Relaxed structures from a DFT study of an adlayer of CH on Mo(321)

They can include metastable forms and reference structures, such as a clean host or a free molecule. Learned potentials proposed many of the starting structures, and made any amorphous part.

A slab (C8H8Mo66), relaxed in rev-vdW-DF2 with the first 30 atoms held:
82
Lattice="9.9571 0 0 -1.9914 11.1768 0 0 0 25" pbc="T T F"
Mo 0 0 6
Mo 7.966 1.863 6
Mo 5.974 3.726 6
Mo 3.983 5.588 6
Mo 1.991 7.451 6
Mo 0 9.314 6
Mo 2.987 0.532 6.841
Mo 0.996 2.395 6.841
Mo 8.961 4.258 6.841
Mo 6.97 6.121 6.841
Mo 4.978 7.983 6.841
Mo 2.987 9.846 6.841
Mo 5.974 1.065 7.683
Mo 3.983 2.927 7.683
Mo 1.991 4.79 7.683
Mo 0 6.653 7.683
Mo 7.966 8.516 7.683
Mo 5.974 10.379 7.683
Mo 8.961 1.597 8.525
Mo 6.97 3.46 8.525
Mo 4.978 5.322 8.525
Mo 2.987 7.185 8.525
Mo 0.996 9.048 8.525
Mo -0.996 10.911 8.525
Mo 3.983 0.266 9.366
Mo 1.991 2.129 9.366
Mo 0 3.992 9.366
Mo 7.966 5.854 9.366
Mo 5.974 7.717 9.366
Mo 3.983 9.58 9.366
Mo 6.968 0.797 10.214
Mo 4.984 2.639 10.192
Mo 2.988 4.516 10.229
Mo 1.005 6.388 10.207
Mo -1.002 8.224 10.162
Mo 6.971 10.107 10.205
Mo 5.993 5.048 11.032
Mo 0.015 10.635 11.008
Mo 0.02 1.327 11.072
Mo 7.985 3.16 11.103
Mo 4.01 6.914 11.105
Mo 2.005 8.761 11.052
Mo 2.979 1.839 11.926
Mo 0.998 3.712 11.936
Mo -0.957 5.57 11.893
Mo 6.981 7.439 11.91
Mo 5.003 9.307 11.925
Mo 3.029 11.156 11.92
Mo 4.096 4.148 12.742
Mo 0.009 7.977 12.743
Mo 8.114 9.756 12.683
Mo 8.083 0.499 12.77
Mo 5.981 2.378 12.795
Mo 2.101 6.142 12.778
Mo 6.896 4.845 13.523
Mo 0.933 10.366 13.497
Mo 0.908 1.051 13.616
Mo 8.822 2.973 13.621
Mo 4.892 6.652 13.606
Mo 2.862 8.552 13.675
Mo 7.797 7.134 14.248
Mo 3.733 1.471 14.295
Mo 1.971 3.664 14.317
Mo -0.046 5.438 14.297
Mo 5.992 9.124 14.289
C 7.371 10.822 14.344
Mo 3.937 11.011 14.335
C 7.213 1.617 14.383
C 3.391 5.293 14.369
C 1.173 7.253 14.396
C 8.224 4.699 15.148
C 4.335 8.327 15.154
C 2.135 10.525 15.189
C 1.892 1.89 15.327
H 7.431 11.05 15.428
H 7.361 1.766 15.474
H 3.423 5.501 15.46
H 1.311 7.386 15.489
H 7.845 4.448 16.154
H 4.086 8.144 16.214
H 1.861 10.195 16.206
H 1.612 1.565 16.344

A slab (C8H8Mo66), relaxed in rev-vdW-DF2 with the first 30 atoms held:
82
Lattice="9.9571 0 0 -1.9914 11.1768 0 0 0 25" pbc="T T F"
Mo 0 0 6
Mo 7.966 1.863 6
Mo 5.974 3.726 6
Mo 3.983 5.588 6
Mo 1.991 7.451 6
Mo 0 9.314 6
Mo 2.987 0.532 6.841
Mo 0.996 2.395 6.841
Mo 8.961 4.258 6.841
Mo 6.97 6.121 6.841
Mo 4.978 7.983 6.841
Mo 2.987 9.846 6.841
Mo 5.974 1.065 7.683
Mo 3.983 2.927 7.683
Mo 1.991 4.79 7.683
Mo 0 6.653 7.683
Mo 7.966 8.516 7.683
Mo 5.974 10.379 7.683
Mo 8.961 1.597 8.525
Mo 6.97 3.46 8.525
Mo 4.978 5.322 8.525
Mo 2.987 7.185 8.525
Mo 0.996 9.048 8.525
Mo -0.996 10.911 8.525
Mo 3.983 0.266 9.366
Mo 1.991 2.129 9.366
Mo 0 3.992 9.366
Mo 7.966 5.854 9.366
Mo 5.974 7.717 9.366
Mo 3.983 9.58 9.366
Mo 6.977 0.796 10.234
Mo 4.984 2.658 10.213
Mo 2.991 4.509 10.17
Mo 0.996 6.383 10.216
Mo -0.988 8.255 10.199
Mo 6.964 10.09 10.181
Mo 4.011 6.911 11.021
Mo 0.03 10.616 11.043
Mo 0.027 1.319 11.062
Mo 7.997 3.177 11.087
Mo 6.009 5.024 11.089
Mo 2.026 8.77 11.073
Mo 3.014 1.851 11.893
Mo 0.983 3.718 11.902
Mo -0.984 5.581 11.932
Mo 7.033 7.44 11.9
Mo 4.994 9.295 11.923
Mo 2.982 11.158 11.935
Mo 8.072 0.395 12.74
Mo 3.991 4.259 12.745
Mo 2.11 6.015 12.713
Mo 8.006 9.851 12.744
Mo 6.042 2.373 12.809
Mo 0.129 8.001 12.754
Mo 1 1.093 13.452
Mo 4.944 6.643 13.51
Mo 8.839 2.875 13.64
Mo 6.873 4.833 13.616
Mo 2.938 8.445 13.593
Mo 0.944 10.428 13.63
Mo 1.755 3.401 14.23
Mo -0.016 5.53 14.311
Mo 7.97 7.33 14.312
Mo 5.796 8.94 14.294
Mo 3.889 11.028 14.343
C 7.314 1.502 14.387
Mo 3.908 1.817 14.354
C 5.208 3.596 14.386
C 1.395 7.145 14.372
C -0.745 9.161 14.376
C 6.272 6.584 15.139
C 3.96 0.011 15.332
C -0.075 3.731 15.308
C 4.053 9.187 15.327
H 1.509 7.398 15.448
H 7.38 1.706 15.477
H 5.351 3.718 15.481
H -0.555 9.3 15.46
H 5.875 6.314 16.133
H -0.317 3.419 16.34
H 3.696 8.796 16.296
H 1.737 10.769 16.327

A slab (C10H10Mo66), relaxed in rev-vdW-DF2 with the first 30 atoms held:
86
Lattice="9.9571 0 0 -1.9914 11.1768 0 0 0 25" pbc="T T F"
Mo 0 0 6
Mo 7.966 1.863 6
Mo 5.974 3.726 6
Mo 3.983 5.588 6
Mo 1.991 7.451 6
Mo 0 9.314 6
Mo 2.987 0.532 6.841
Mo 0.996 2.395 6.841
Mo 8.961 4.258 6.841
Mo 6.97 6.121 6.841
Mo 4.978 7.983 6.841
Mo 2.987 9.846 6.841
Mo 5.974 1.065 7.683
Mo 3.983 2.927 7.683
Mo 1.991 4.79 7.683
Mo 0 6.653 7.683
Mo 7.966 8.516 7.683
Mo 5.974 10.379 7.683
Mo 8.961 1.597 8.525
Mo 6.97 3.46 8.525
Mo 4.978 5.322 8.525
Mo 2.987 7.185 8.525
Mo 0.996 9.048 8.525
Mo -0.996 10.911 8.525
Mo 3.983 0.266 9.366
Mo 1.991 2.129 9.366
Mo 0 3.992 9.366
Mo 7.966 5.854 9.366
Mo 5.974 7.717 9.366
Mo 3.983 9.58 9.366
Mo 6.966 0.798 10.193
Mo 4.971 2.671 10.175
Mo 2.968 4.545 10.177
Mo 0.975 6.394 10.193
Mo -1.009 8.239 10.168
Mo 6.955 10.094 10.208
Mo 0.002 10.668 11.025
Mo 0.023 1.327 11.071
Mo 8.002 3.198 11.066
Mo 5.993 5.079 11.055
Mo 3.973 6.937 11.061
Mo 1.982 8.811 11.051
Mo 3.018 1.849 11.924
Mo 1.03 3.692 11.933
Mo 6.997 7.4 11.939
Mo 4.973 9.247 11.938
Mo 3.009 11.158 11.927
Mo -0.969 5.556 11.954
Mo 7.995 0.461 12.732
Mo 6.054 2.433 12.661
Mo 3.986 4.284 12.661
Mo 1.963 6.198 12.719
Mo 0.004 8.077 12.678
Mo 8.013 9.767 12.688
Mo 0.807 1.019 13.549
Mo 8.818 2.971 13.63
Mo 6.754 4.854 13.611
Mo 4.689 6.711 13.63
Mo 2.763 8.672 13.649
Mo 0.86 10.526 13.558
C 4.986 3.359 14.298
C 2.865 5.125 14.348
Mo 4.694 1.154 14.41
C 6.936 1.429 14.36
Mo 2.686 2.934 14.42
Mo 0.634 4.789 14.449
Mo 8.548 6.695 14.409
C 0.773 7.086 14.421
Mo 6.442 8.47 14.436
C 6.96 10.602 14.409
Mo 4.588 10.414 14.503
C 0.639 2.631 14.962
C 8.479 4.626 14.958
C 6.401 6.431 15.002
C 4.37 8.329 15.045
C 2.393 10.343 15.056
H 7.358 1.979 15.246
H 5.39 3.867 15.217
H 3.349 5.609 15.247
H 1.251 7.494 15.346
H 7.324 11.117 15.333
H 0.381 2.43 16.029
H 8.197 4.452 16.023
H 6.189 6.191 16.067
H 4.119 8.093 16.103
H 2.128 10.079 16.102

A slab (C10H10Mo66), relaxed in rev-vdW-DF2 with the first 30 atoms held:
86
Lattice="9.9571 0 0 -1.9914 11.1768 0 0 0 25" pbc="T T F"
Mo 0 0 6
Mo 7.966 1.863 6
Mo 5.974 3.726 6
Mo 3.983 5.588 6
Mo 1.991 7.451 6
Mo 0 9.314 6
Mo 2.987 0.532 6.841
Mo 0.996 2.395 6.841
Mo 8.961 4.258 6.841
Mo 6.97 6.121 6.841
Mo 4.978 7.983 6.841
Mo 2.987 9.846 6.841
Mo 5.974 1.065 7.683
Mo 3.983 2.927 7.683
Mo 1.991 4.79 7.683
Mo 0 6.653 7.683
Mo 7.966 8.516 7.683
Mo 5.974 10.379 7.683
Mo 8.961 1.597 8.525
Mo 6.97 3.46 8.525
Mo 4.978 5.322 8.525
Mo 2.987 7.185 8.525
Mo 0.996 9.048 8.525
Mo -0.996 10.911 8.525
Mo 3.983 0.266 9.366
Mo 1.991 2.129 9.366
Mo 0 3.992 9.366
Mo 7.966 5.854 9.366
Mo 5.974 7.717 9.366
Mo 3.983 9.58 9.366
Mo 6.97 0.803 10.2
Mo 4.968 2.663 10.184
Mo 2.956 4.534 10.178
Mo 0.968 6.389 10.183
Mo -1.006 8.245 10.159
Mo 6.966 10.104 10.208
Mo 5.972 5.061 11.047
Mo 3.971 6.915 11.042
Mo 1.993 8.801 11.043
Mo 0.02 10.682 11.048
Mo 0.022 1.349 11.085
Mo 7.984 3.207 11.073
Mo 3.028 1.838 11.918
Mo 1.007 3.684 11.949
Mo 6.987 7.403 11.942
Mo 4.993 9.257 11.92
Mo 3.037 11.142 11.927
Mo 8.96 5.562 11.951
Mo 8.023 0.497 12.727
Mo 6.011 2.437 12.701
Mo 3.936 4.27 12.675
Mo 1.927 6.178 12.713
Mo 0.018 8.064 12.655
Mo 8.068 9.797 12.666
Mo 4.709 6.655 13.548
Mo 0.801 1.091 13.637
Mo 6.711 4.865 13.593
Mo 2.869 8.591 13.614
Mo 0.905 10.485 13.578
Mo 8.732 3.029 13.654
C 4.887 3.314 14.339
Mo 4.662 1.091 14.435
C 6.916 1.388 14.359
Mo 2.583 2.944 14.438
C 2.825 5.152 14.352
Mo 8.539 6.745 14.391
C 0.761 7.111 14.422
Mo 6.578 8.426 14.407
C 6.99 10.583 14.38
Mo 0.553 4.85 14.462
Mo 4.676 10.331 14.484
C 2.518 0.874 14.977
C 0.466 2.758 14.987
C 8.335 4.734 15.011
C 4.55 8.186 15.038
C 2.552 10.194 14.993
H 7.337 1.914 15.263
H 5.279 3.836 15.257
H 3.272 5.644 15.258
H 1.235 7.534 15.34
H 7.38 11.081 15.309
H 2.285 0.598 16.031
H 2.217 9.963 16.029
H 0.245 2.522 16.054
H 8.096 4.524 16.079
H 4.248 8.005 16.092

A slab (C10H10Mo66), relaxed in rev-vdW-DF2 with the first 30 atoms held:
86
Lattice="9.9571 0 0 -1.9914 11.1768 0 0 0 25" pbc="T T F"
Mo 0 0 6
Mo 7.966 1.863 6
Mo 5.974 3.726 6
Mo 3.983 5.588 6
Mo 1.991 7.451 6
Mo 0 9.314 6
Mo 2.987 0.532 6.841
Mo 0.996 2.395 6.841
Mo 8.961 4.258 6.841
Mo 6.97 6.121 6.841
Mo 4.978 7.983 6.841
Mo 2.987 9.846 6.841
Mo 5.974 1.065 7.683
Mo 3.983 2.927 7.683
Mo 1.991 4.79 7.683
Mo 0 6.653 7.683
Mo 7.966 8.516 7.683
Mo 5.974 10.379 7.683
Mo 8.961 1.597 8.525
Mo 6.97 3.46 8.525
Mo 4.978 5.322 8.525
Mo 2.987 7.185 8.525
Mo 0.996 9.048 8.525
Mo -0.996 10.911 8.525
Mo 3.983 0.266 9.366
Mo 1.991 2.129 9.366
Mo 0 3.992 9.366
Mo 7.966 5.854 9.366
Mo 5.974 7.717 9.366
Mo 3.983 9.58 9.366
Mo 6.957 0.795 10.188
Mo 4.969 2.667 10.177
Mo 2.966 4.541 10.178
Mo 0.973 6.394 10.18
Mo -1.007 8.248 10.175
Mo 6.961 10.098 10.21
Mo 3.986 6.939 11.047
Mo 0.02 1.334 11.062
Mo 7.988 3.183 11.061
Mo 5.99 5.076 11.06
Mo 1.982 8.808 11.05
Mo 0.006 10.682 11.052
Mo 3.011 1.854 11.92
Mo -0.976 5.555 11.938
Mo 7.01 7.402 11.945
Mo 4.996 9.247 11.924
Mo 3.016 11.136 11.927
Mo 1.012 3.692 11.951
Mo 7.991 0.459 12.707
Mo 5.984 2.397 12.695
Mo 4.011 4.304 12.655
Mo 1.97 6.191 12.686
Mo 0.002 8.054 12.693
Mo 8.06 9.819 12.707
Mo 0.797 1.079 13.602
Mo 8.75 2.945 13.557
Mo 6.801 4.844 13.62
Mo 4.73 6.704 13.613
Mo 2.795 8.632 13.616
Mo 0.856 10.541 13.607
C 6.925 1.427 14.349
C 4.886 3.314 14.342
C 2.944 5.217 14.306
Mo 2.632 2.994 14.397
Mo 0.663 4.846 14.425
Mo 8.564 6.663 14.426
C 0.801 7.068 14.414
Mo 6.483 8.505 14.424
C 6.993 10.657 14.401
Mo 4.616 1.129 14.466
Mo 4.587 10.416 14.477
C 2.42 0.997 15.026
C 8.567 4.547 14.966
C 6.437 6.441 14.983
C 4.421 8.325 15.018
C 2.469 10.236 15.014
H 7.371 1.943 15.244
H 5.278 3.847 15.249
H 3.385 5.704 15.221
H 9.316 0.004 15.335
H 1.312 7.472 15.324
H 8.293 4.382 16.034
H 6.192 6.211 16.044
H 2.223 0.688 16.076
H 4.18 8.094 16.079
H 2.176 9.981 16.057

A slab (C10H10Mo66), relaxed in rev-vdW-DF2 with the first 30 atoms held:
86
Lattice="9.9571 0 0 -1.9914 11.1768 0 0 0 25" pbc="T T F"
Mo 0 0 6
Mo 7.966 1.863 6
Mo 5.974 3.726 6
Mo 3.983 5.588 6
Mo 1.991 7.451 6
Mo 0 9.314 6
Mo 2.987 0.532 6.841
Mo 0.996 2.395 6.841
Mo 8.961 4.258 6.841
Mo 6.97 6.121 6.841
Mo 4.978 7.983 6.841
Mo 2.987 9.846 6.841
Mo 5.974 1.065 7.683
Mo 3.983 2.927 7.683
Mo 1.991 4.79 7.683
Mo 0 6.653 7.683
Mo 7.966 8.516 7.683
Mo 5.974 10.379 7.683
Mo 8.961 1.597 8.525
Mo 6.97 3.46 8.525
Mo 4.978 5.322 8.525
Mo 2.987 7.185 8.525
Mo 0.996 9.048 8.525
Mo -0.996 10.911 8.525
Mo 3.983 0.266 9.366
Mo 1.991 2.129 9.366
Mo 0 3.992 9.366
Mo 7.966 5.854 9.366
Mo 5.974 7.717 9.366
Mo 3.983 9.58 9.366
Mo 6.964 0.795 10.192
Mo 4.958 2.664 10.175
Mo 2.963 4.539 10.185
Mo 0.971 6.389 10.183
Mo -1.01 8.247 10.156
Mo 6.968 10.107 10.219
Mo 7.978 3.193 11.045
Mo 1.999 8.803 11.04
Mo 0.023 1.353 11.082
Mo 5.974 5.056 11.051
Mo 3.984 6.932 11.059
Mo 0.01 10.684 11.054
Mo 3.006 1.84 11.923
Mo 1.003 3.695 11.945
Mo 7.001 7.405 11.926
Mo 5 9.25 11.934
Mo 3.033 11.136 11.922
Mo 8.962 5.566 11.954
Mo 8.027 0.527 12.717
Mo 5.966 2.393 12.671
Mo 3.939 4.276 12.697
Mo 1.98 6.204 12.691
Mo 0.01 8.068 12.657
Mo 8.052 9.801 12.691
Mo 6.743 4.79 13.545
Mo 8.744 2.979 13.589
Mo 4.788 6.68 13.625
Mo 2.818 8.594 13.618
Mo 0.88 10.503 13.581
Mo 0.778 1.112 13.657
C 6.918 1.43 14.338
C 4.863 3.287 14.34
Mo 4.626 1.098 14.444
Mo 2.561 2.949 14.449
Mo 0.588 4.885 14.418
C 2.808 5.142 14.364
Mo 8.604 6.695 14.384
C 0.87 7.17 14.375
Mo 4.639 10.382 14.446
C 6.958 10.59 14.386
Mo 6.558 8.392 14.451
C 2.482 0.884 14.995
C 0.398 2.848 15.009
C 6.535 6.295 15.005
C 4.481 8.304 15.014
C 2.515 10.206 14.996
H 7.313 1.96 15.25
H 5.283 3.791 15.25
H 3.22 5.66 15.272
H 1.349 7.559 15.308
H 7.314 11.111 15.316
H 2.25 0.592 16.044
H 2.213 9.973 16.041
H 0.188 2.599 16.074
H 6.274 6.08 16.064
H 4.217 8.09 16.074

A slab (C12H12Mo66), relaxed in rev-vdW-DF2 with the first 30 atoms held:
90
Lattice="9.9571 0 0 -1.9914 11.1768 0 0 0 25" pbc="T T F"
Mo 0 0 6
Mo 7.966 1.863 6
Mo 5.974 3.726 6
Mo 3.983 5.588 6
Mo 1.991 7.451 6
Mo 0 9.314 6
Mo 2.987 0.532 6.841
Mo 0.996 2.395 6.841
Mo 8.961 4.258 6.841
Mo 6.97 6.121 6.841
Mo 4.978 7.983 6.841
Mo 2.987 9.846 6.841
Mo 5.974 1.065 7.683
Mo 3.983 2.927 7.683
Mo 1.991 4.79 7.683
Mo 0 6.653 7.683
Mo 7.966 8.516 7.683
Mo 5.974 10.379 7.683
Mo 8.961 1.597 8.525
Mo 6.97 3.46 8.525
Mo 4.978 5.322 8.525
Mo 2.987 7.185 8.525
Mo 0.996 9.048 8.525
Mo -0.996 10.911 8.525
Mo 3.983 0.266 9.366
Mo 1.991 2.129 9.366
Mo 0 3.992 9.366
Mo 7.966 5.854 9.366
Mo 5.974 7.717 9.366
Mo 3.983 9.58 9.366
Mo 6.954 0.802 10.183
Mo 4.963 2.665 10.183
Mo 2.972 4.527 10.183
Mo 0.98 6.39 10.183
Mo -1.012 8.253 10.183
Mo 6.954 10.116 10.183
Mo 0.013 1.345 11.063
Mo 7.979 3.208 11.063
Mo 5.987 5.071 11.063
Mo 3.996 6.934 11.063
Mo 2.004 8.796 11.063
Mo 0.013 10.659 11.064
Mo 3.009 1.818 11.931
Mo 1.018 3.682 11.931
Mo -0.973 5.544 11.931
Mo 6.993 7.407 11.931
Mo 5.001 9.27 11.932
Mo 3.009 11.133 11.931
Mo 7.981 0.56 12.686
Mo 5.99 2.424 12.685
Mo 3.998 4.286 12.685
Mo 2.007 6.148 12.685
Mo 0.015 8.01 12.686
Mo 7.981 9.874 12.686
Mo 0.785 1.136 13.632
Mo 8.75 2.999 13.633
Mo 6.759 4.862 13.633
Mo 4.767 6.724 13.633
Mo 2.776 8.587 13.633
Mo 0.783 10.449 13.632
C 6.877 1.416 14.346
C 4.885 3.278 14.346
C 2.894 5.142 14.346
C 0.902 7.004 14.347
C -1.087 8.868 14.345
C 6.876 10.729 14.347
Mo 4.606 1.073 14.432
Mo 2.615 2.936 14.433
Mo 0.624 4.798 14.433
Mo 8.589 6.662 14.433
Mo 6.597 8.524 14.434
Mo 4.606 10.387 14.433
C 2.479 0.878 15.007
C 0.487 2.741 15.007
C 8.453 4.604 15.007
C 6.461 6.466 15.008
C 4.47 8.329 15.007
C 2.478 10.191 15.007
H 9.276 0.051 15.267
H 7.284 1.915 15.267
H 5.293 3.776 15.267
H 3.302 5.641 15.266
H 1.311 7.502 15.267
H -0.68 9.367 15.266
H 2.24 0.663 16.072
H 0.248 2.526 16.073
H 8.214 4.39 16.073
H 6.222 6.252 16.073
H 4.231 8.115 16.073
H 2.238 9.978 16.072

A slab (C12H12Mo66), relaxed in rev-vdW-DF2 with the first 30 atoms held:
90
Lattice="9.9571 0 0 -1.9914 11.1768 0 0 0 25" pbc="T T F"
Mo 0 0 6
Mo 7.966 1.863 6
Mo 5.974 3.726 6
Mo 3.983 5.588 6
Mo 1.991 7.451 6
Mo 0 9.314 6
Mo 2.987 0.532 6.841
Mo 0.996 2.395 6.841
Mo 8.961 4.258 6.841
Mo 6.97 6.121 6.841
Mo 4.978 7.983 6.841
Mo 2.987 9.846 6.841
Mo 5.974 1.065 7.683
Mo 3.983 2.927 7.683
Mo 1.991 4.79 7.683
Mo 0 6.653 7.683
Mo 7.966 8.516 7.683
Mo 5.974 10.379 7.683
Mo 8.961 1.597 8.525
Mo 6.97 3.46 8.525
Mo 4.978 5.322 8.525
Mo 2.987 7.185 8.525
Mo 0.996 9.048 8.525
Mo -0.996 10.911 8.525
Mo 3.983 0.266 9.366
Mo 1.991 2.129 9.366
Mo 0 3.992 9.366
Mo 7.966 5.854 9.366
Mo 5.974 7.717 9.366
Mo 3.983 9.58 9.366
Mo 6.969 0.788 10.194
Mo 4.977 2.65 10.194
Mo 2.986 4.513 10.194
Mo 0.994 6.376 10.194
Mo -0.997 8.239 10.194
Mo 6.969 10.101 10.194
Mo 0.031 1.314 11.05
Mo 6.005 5.04 11.05
Mo 2.022 8.765 11.05
Mo 7.996 3.177 11.05
Mo 4.013 6.902 11.05
Mo 0.03 10.628 11.05
Mo 2.992 1.842 11.919
Mo 1 3.705 11.919
Mo -0.991 5.568 11.918
Mo 6.975 7.43 11.919
Mo 4.983 9.293 11.919
Mo 2.992 11.156 11.919
Mo 8.093 0.469 12.74
Mo 6.102 2.332 12.741
Mo 4.11 4.194 12.74
Mo 2.119 6.058 12.741
Mo 0.127 7.92 12.74
Mo 8.093 9.783 12.741
Mo 0.942 1.059 13.615
Mo 8.908 2.922 13.613
Mo 6.916 4.784 13.615
Mo 4.925 6.647 13.614
Mo 2.933 8.51 13.614
Mo 0.942 10.373 13.614
C 7.311 1.565 14.341
Mo 3.874 1.768 14.333
C 5.318 3.429 14.341
Mo 1.883 3.632 14.333
C 3.328 5.291 14.341
Mo -0.11 5.494 14.333
C 1.335 7.154 14.341
Mo 7.857 7.357 14.333
C -0.655 9.017 14.341
Mo 5.865 9.22 14.333
C 7.31 10.88 14.341
Mo 3.874 11.083 14.333
C 2.019 1.755 15.296
C 0.027 3.616 15.295
C 7.993 5.48 15.296
C 6.002 7.343 15.296
C 4.011 9.205 15.296
C 2.019 11.068 15.296
H 7.471 1.813 15.411
H 5.475 3.676 15.412
H 3.487 5.538 15.411
H 1.491 7.401 15.412
H -0.495 9.264 15.411
H 7.465 11.127 15.412
H 1.695 1.33 16.262
H -0.296 3.192 16.262
H 7.67 5.056 16.262
H 5.678 6.918 16.262
H 3.687 8.781 16.262
H 1.695 10.643 16.262

A slab (C13H13Mo66), relaxed in rev-vdW-DF2 with the first 30 atoms held:
92
Lattice="9.9571 0 0 -1.9914 11.1768 0 0 0 25" pbc="T T F"
Mo 0 0 6
Mo 7.966 1.863 6
Mo 5.974 3.726 6
Mo 3.983 5.588 6
Mo 1.991 7.451 6
Mo 0 9.314 6
Mo 2.987 0.532 6.841
Mo 0.996 2.395 6.841
Mo 8.961 4.258 6.841
Mo 6.97 6.121 6.841
Mo 4.978 7.983 6.841
Mo 2.987 9.846 6.841
Mo 5.974 1.065 7.683
Mo 3.983 2.927 7.683
Mo 1.991 4.79 7.683
Mo 0 6.653 7.683
Mo 7.966 8.516 7.683
Mo 5.974 10.379 7.683
Mo 8.961 1.597 8.525
Mo 6.97 3.46 8.525
Mo 4.978 5.322 8.525
Mo 2.987 7.185 8.525
Mo 0.996 9.048 8.525
Mo -0.996 10.911 8.525
Mo 3.983 0.266 9.366
Mo 1.991 2.129 9.366
Mo 0 3.992 9.366
Mo 7.966 5.854 9.366
Mo 5.974 7.717 9.366
Mo 3.983 9.58 9.366
Mo 6.952 0.795 10.171
Mo 4.97 2.669 10.188
Mo 2.971 4.539 10.171
Mo 0.977 6.396 10.19
Mo -1.004 8.256 10.195
Mo 6.961 10.112 10.191
Mo 2.011 8.806 11.043
Mo 0.002 1.344 11.057
Mo 7.955 3.191 11.095
Mo 5.986 5.058 11.07
Mo 3.995 6.933 11.053
Mo 0.001 10.668 11.052
Mo 2.979 1.85 11.869
Mo 1.001 3.69 11.914
Mo -0.976 5.554 11.939
Mo 6.994 7.399 11.928
Mo 5.001 9.263 11.911
Mo 2.986 11.159 11.939
Mo 4 4.283 12.644
Mo 7.984 0.526 12.674
Mo 2.01 6.16 12.68
Mo 0.039 8.072 12.708
Mo 8.011 9.87 12.702
Mo 5.968 2.36 12.759
Mo 0.801 1.119 13.604
Mo 6.735 4.837 13.642
Mo 4.766 6.728 13.622
Mo 2.808 8.602 13.596
Mo 0.917 10.559 13.626
Mo 8.745 2.974 13.654
C 4.913 3.311 14.336
C 2.889 5.097 14.325
C 0.9 6.993 14.347
C 6.877 10.721 14.349
C 7.002 1.471 14.375
Mo 2.674 2.875 14.391
Mo 0.659 4.769 14.412
Mo 8.597 6.625 14.41
Mo 6.576 8.517 14.415
C -1.181 8.785 14.397
Mo 4.596 10.441 14.438
C 2.479 0.858 15.049
C 0.534 2.727 14.98
C 8.466 4.581 15.013
C 6.466 6.463 14.992
C 4.468 8.359 14.993
C 2.502 10.165 15.021
Mo 4.773 1.171 15.079
H 5.279 3.911 15.213
H 3.297 5.592 15.247
H 9.274 0.042 15.27
H 7.525 1.9 15.272
H 1.281 7.471 15.286
H -0.772 9.31 15.294
H 2.289 9.803 16.046
H 2.125 0.651 16.076
H 0.314 2.526 16.052
H 8.234 4.375 16.082
H 6.24 6.256 16.062
H 4.221 8.157 16.058
C 5.022 1.437 16.826
H 5.213 1.578 17.899

A slab (C13H13Mo66), relaxed in rev-vdW-DF2 with the first 30 atoms held:
92
Lattice="9.9571 0 0 -1.9914 11.1768 0 0 0 25" pbc="T T F"
Mo 0 0 6
Mo 7.966 1.863 6
Mo 5.974 3.726 6
Mo 3.983 5.588 6
Mo 1.991 7.451 6
Mo 0 9.314 6
Mo 2.987 0.532 6.841
Mo 0.996 2.395 6.841
Mo 8.961 4.258 6.841
Mo 6.97 6.121 6.841
Mo 4.978 7.983 6.841
Mo 2.987 9.846 6.841
Mo 5.974 1.065 7.683
Mo 3.983 2.927 7.683
Mo 1.991 4.79 7.683
Mo 0 6.653 7.683
Mo 7.966 8.516 7.683
Mo 5.974 10.379 7.683
Mo 8.961 1.597 8.525
Mo 6.97 3.46 8.525
Mo 4.978 5.322 8.525
Mo 2.987 7.185 8.525
Mo 0.996 9.048 8.525
Mo -0.996 10.911 8.525
Mo 3.983 0.266 9.366
Mo 1.991 2.129 9.366
Mo 0 3.992 9.366
Mo 7.966 5.854 9.366
Mo 5.974 7.717 9.366
Mo 3.983 9.58 9.366
Mo 6.971 0.802 10.189
Mo 4.976 2.654 10.193
Mo 2.984 4.52 10.193
Mo 0.995 6.383 10.189
Mo -1.009 8.241 10.192
Mo 6.966 10.11 10.185
Mo 2.006 8.77 11.043
Mo 0.042 10.638 11.041
Mo 0.029 1.312 11.052
Mo 7.992 3.177 11.051
Mo 6.01 5.047 11.053
Mo 4.016 6.912 11.088
Mo 2.994 1.851 11.915
Mo 0.99 3.703 11.91
Mo 8.953 5.577 11.921
Mo 6.969 7.456 11.948
Mo 4.997 9.314 11.886
Mo 3.018 11.16 11.926
Mo 8.075 0.443 12.74
Mo 6.099 2.332 12.735
Mo 4.102 4.202 12.737
Mo 2.081 6.061 12.74
Mo 0.134 7.941 12.735
Mo 8.089 9.777 12.726
Mo 0.958 1.061 13.617
Mo 8.891 2.922 13.603
Mo 6.909 4.838 13.634
Mo 4.87 6.706 13.59
Mo 2.916 8.512 13.64
Mo 0.976 10.412 13.578
C 7.291 1.559 14.336
Mo 3.892 1.773 14.338
C 5.323 3.468 14.322
Mo 1.837 3.612 14.325
C 3.289 5.277 14.304
Mo -0.165 5.481 14.333
C 1.299 7.171 14.343
C -0.576 9.125 14.325
C 7.3 10.905 14.299
Mo 5.9 9.158 14.448
Mo 3.902 11.017 14.359
Mo 7.953 7.491 14.484
C 2.029 1.776 15.304
C -0.025 3.625 15.306
C 7.875 5.59 15.326
C 4.256 7.909 15.337
C 2.027 11.12 15.299
H 7.453 1.799 15.407
H 5.471 3.705 15.397
H 3.328 5.407 15.403
H 1.337 7.285 15.446
H -0.396 9.394 15.386
H 7.473 11.121 15.374
C 3.99 9.278 15.632
C 6.93 8.249 15.97
H 4.219 7.202 16.18
H 1.679 10.678 16.249
H 1.71 1.32 16.258
H -0.328 3.182 16.271
H 7.596 5.163 16.305
H 3.684 9.487 16.67
H 6.703 8.167 17.045
